Relaxed point defects in WN4Si2 (P63/mmc)

Each is one defect in a periodic cell, named by the atoms that it adds and removes. Nearby atoms may have rearranged, and its site needn't be the most stable one. Unless it was free, the lattice is the bulk crystal's, which may come from another functional.

One interstitial N atom (N73Si36W18, charge +3), loosely relaxed in r2SCAN+rVV10:
127
Lattice="8.6838 0 0 4.3419 7.5204 0 0 0 19.6822" pbc="T T T"
Si 8.682 1.673 0.731
N 7.169 0.85 1.149
N 1.509 0.847 1.158
N 8.684 3.315 1.323
N 4.341 0.836 1.437
N 2.895 3.359 1.414
N 5.786 3.36 1.409
N 7.234 5.849 1.439
N 4.339 5.877 1.43
N 10.132 5.847 1.45
Si 2.885 1.684 1.86
Si 5.794 1.685 1.856
Si 4.339 4.196 1.895
Si 7.238 4.161 1.893
Si 10.123 4.159 1.9
Si 5.779 6.728 1.875
Si 8.68 6.682 1.913
Si 11.582 6.731 1.873
N 8.677 0.676 2.985
N 2.846 1.638 3.622
N 5.826 1.641 3.62
N 7.249 4.147 3.645
N 4.336 4.173 3.637
N 8.664 1.687 3.719
N 10.106 4.143 3.653
N 5.864 6.64 3.654
N 8.677 6.67 3.664
N 11.5 6.653 3.657
W 1.454 2.499 4.936
W 4.335 2.481 4.871
W 7.21 2.505 4.937
W 2.876 4.983 4.893
W 5.794 4.98 4.898
W 8.672 4.992 4.912
W 4.338 7.475 4.948
W 7.239 7.499 4.906
W 10.114 7.502 4.904
N 4.335 4.159 6.14
N 2.897 1.661 6.155
N 5.775 1.658 6.156
N 8.677 1.661 6.196
N 7.225 4.169 6.172
N 10.135 4.163 6.163
N 5.797 6.652 6.159
N 8.677 6.668 6.159
N 11.562 6.653 6.155
Si 2.895 1.658 7.909
Si 5.785 1.659 7.911
Si 8.681 1.66 7.938
Si 4.34 4.164 7.894
Si 7.234 4.167 7.924
Si 10.13 4.166 7.918
Si 5.791 6.671 7.919
Si 8.681 6.674 7.909
Si 11.574 6.671 7.916
N 1.452 0.823 8.389
N 4.342 0.825 8.381
N 7.231 0.822 8.388
N 2.897 3.332 8.376
N 5.786 3.332 8.38
N 8.685 3.337 8.396
N 4.342 5.837 8.373
N 7.239 5.84 8.388
N 10.13 5.839 8.382
N 2.896 1.665 11.33
N 5.791 1.665 11.33
N 8.685 1.665 11.331
N 4.343 4.173 11.326
N 7.238 4.173 11.329
N 10.132 4.173 11.329
N 5.791 6.68 11.33
N 8.685 6.679 11.328
N 11.579 6.68 11.33
Si 1.451 0.832 11.807
Si 4.345 0.831 11.806
Si 7.24 0.832 11.807
Si 2.898 3.339 11.802
Si 5.792 3.339 11.802
Si 8.687 3.339 11.806
Si 4.345 5.846 11.803
Si 7.241 5.846 11.806
Si 10.134 5.846 11.806
N 1.455 0.836 13.559
N 4.349 0.831 13.558
N 7.243 0.836 13.559
N 2.901 3.343 13.552
N 5.797 3.343 13.552
N 8.691 3.345 13.558
N 4.349 5.852 13.552
N 7.249 5.853 13.558
N 10.133 5.854 13.559
W 0.011 0.002 14.798
W 2.903 0.006 14.81
W 5.801 0.006 14.81
W 1.46 2.512 14.798
W 4.352 2.509 14.796
W 7.244 2.513 14.797
W 2.902 5.018 14.796
W 5.802 5.019 14.796
W 8.694 5.016 14.809
N 4.348 0.839 16.05
N 2.902 3.346 16.041
N 5.795 3.346 16.041
N 4.349 5.849 16.04
N 1.426 0.853 16.068
N 7.271 0.853 16.067
N 8.69 3.313 16.063
N 7.241 5.849 16.052
N 10.14 5.849 16.052
Si 1.495 0.811 17.785
Si 4.345 0.835 17.787
Si 7.194 0.812 17.784
Si 2.904 3.347 17.775
Si 5.785 3.348 17.775
Si 8.686 3.394 17.775
Si 4.345 5.842 17.773
Si 7.241 5.85 17.791
Si 10.132 5.85 17.79
N 2.901 1.677 18.266
N 5.784 1.678 18.264
N 4.342 4.178 18.265
N 7.234 4.175 18.276
N 10.135 4.175 18.274
N 5.786 6.678 18.271
N 8.685 6.684 18.275
N 11.583 6.678 18.268
N 8.684 1.677 18.479

N in place of one Si atom (N73Si35W18, charge -3), loosely relaxed in r2SCAN+rVV10:
126
Lattice="8.6838 0 0 4.3419 7.5204 0 0 0 19.6822" pbc="T T T"
N 6.979 0.693 1.204
N 8.735 1.782 1.242
N 1.569 0.818 1.278
N 8.729 3.399 1.285
N 4.304 0.823 1.45
N 2.913 3.344 1.442
N 5.789 3.324 1.432
N 7.218 5.821 1.432
N 10.108 5.802 1.444
N 4.333 5.853 1.429
Si 5.801 1.614 1.891
Si 2.862 1.657 1.918
Si 7.275 4.119 1.898
Si 10.115 4.137 1.92
Si 4.354 4.182 1.92
Si 5.771 6.748 1.888
Si 8.671 6.667 1.904
Si 11.544 6.723 1.884
N 7.248 4.15 3.649
N 5.781 6.693 3.645
N 11.578 6.687 3.649
N 2.872 1.669 3.667
N 5.797 1.659 3.654
N 10.122 4.143 3.666
N 4.339 4.168 3.66
N 8.675 6.671 3.657
N 8.678 1.66 3.784
W 8.682 0.013 4.923
W 4.337 2.499 4.913
W 7.253 2.484 4.926
W 10.103 2.478 4.938
W 2.892 5 4.911
W 5.782 5.001 4.904
W 8.68 4.997 4.911
W 7.225 7.511 4.91
W 10.124 7.507 4.907
N 2.894 1.657 6.18
N 5.785 1.656 6.173
N 8.676 1.657 6.227
N 4.34 4.17 6.17
N 7.236 4.172 6.174
N 10.125 4.17 6.179
N 5.791 6.674 6.173
N 8.679 6.674 6.169
N 11.572 6.676 6.172
Si 2.895 1.662 7.889
Si 5.789 1.662 7.883
Si 8.683 1.663 7.928
Si 4.343 4.171 7.881
Si 7.238 4.171 7.884
Si 10.13 4.172 7.888
Si 5.791 6.679 7.883
Si 8.684 6.678 7.883
Si 11.577 6.678 7.882
N 1.456 0.827 8.429
N 4.345 0.828 8.411
N 7.232 0.826 8.427
N 2.898 3.338 8.407
N 5.792 3.337 8.404
N 8.686 3.344 8.428
N 4.344 5.844 8.403
N 7.24 5.844 8.407
N 10.133 5.845 8.41
N 2.896 1.678 11.321
N 5.79 1.679 11.32
N 8.685 1.678 11.322
N 4.343 4.185 11.32
N 7.237 4.185 11.323
N 10.133 4.185 11.32
N 5.79 6.691 11.323
N 8.686 6.692 11.319
N 11.58 6.692 11.321
Si 1.452 0.845 11.807
Si 4.346 0.845 11.804
Si 7.238 0.844 11.805
Si 2.898 3.351 11.806
Si 5.791 3.351 11.805
Si 8.688 3.352 11.807
Si 4.344 5.857 11.805
Si 7.241 5.859 11.805
Si 10.135 5.858 11.804
N 1.453 0.849 13.535
N 4.35 0.849 13.532
N 7.243 0.849 13.533
N 2.9 3.355 13.533
N 5.797 3.355 13.532
N 8.69 3.354 13.534
N 4.348 5.864 13.533
N 7.243 5.863 13.532
N 10.139 5.864 13.532
W 2.903 0.014 14.785
W 5.798 0.014 14.787
W 8.69 0.015 14.794
W 1.454 2.519 14.79
W 4.35 2.521 14.784
W 7.244 2.518 14.792
W 2.902 5.027 14.784
W 5.797 5.027 14.786
W 8.691 5.028 14.784
N 1.459 0.847 16.042
N 4.348 0.848 16.038
N 7.237 0.846 16.048
N 2.903 3.357 16.036
N 5.793 3.358 16.035
N 8.691 3.361 16.039
N 4.349 5.859 16.035
N 7.245 5.863 16.036
N 10.136 5.863 16.037
Si 1.449 0.847 17.799
Si 4.343 0.848 17.783
Si 7.236 0.844 17.817
Si 8.687 3.35 17.792
Si 2.898 3.352 17.778
Si 5.79 3.352 17.777
Si 4.344 5.857 17.777
Si 7.239 5.859 17.78
Si 10.135 5.858 17.782
N 2.899 1.684 18.233
N 5.78 1.687 18.23
N 8.684 1.68 18.196
N 4.343 4.186 18.239
N 7.232 4.187 18.232
N 10.136 4.187 18.231
N 5.789 6.686 18.233
N 8.684 6.693 18.24
N 11.581 6.68 18.229
